Relaxed crystal structures

AgNiF3 (Pnma), relaxed in PBE:
{"group": "Pnma", "cell": {"a": 5.642, "b": 7.961, "c": 5.638}, "sites": [["Ag", "4c", 0.027, 0.25, 0.5055], ["Ni", "4a", 0, 0, 0], ["F", "4c", 0.4889, 0.25, 0.4294], ["F", "8d", 0.2163, 0.5362, 0.2838]]}

NaPdF3 (Cmcm), relaxed in PBE:
{"group": "Cmcm", "cell": {"a": 6.814, "b": 7.855, "c": 6.793}, "sites": [["Na", "4c", 0, 0.4403, 0.25], ["Pd", "4a", 0, 0, 0], ["F", "4c", 0, 0.1391, 0.25], ["F", "8e", 0.2893, 0, 0]]}

KCuF3 (P4/mbm), relaxed in PBE:
{"group": "P4/mbm", "cell": {"a": 5.99, "c": 3.96}, "sites": [["K", "2a", 0, 0, 0], ["Cu", "2c", 0, 0.5, 0.5], ["F", "2d", 0, 0.5, 0], ["F", "4h", 0.2251, 0.7251, 0.5]]}
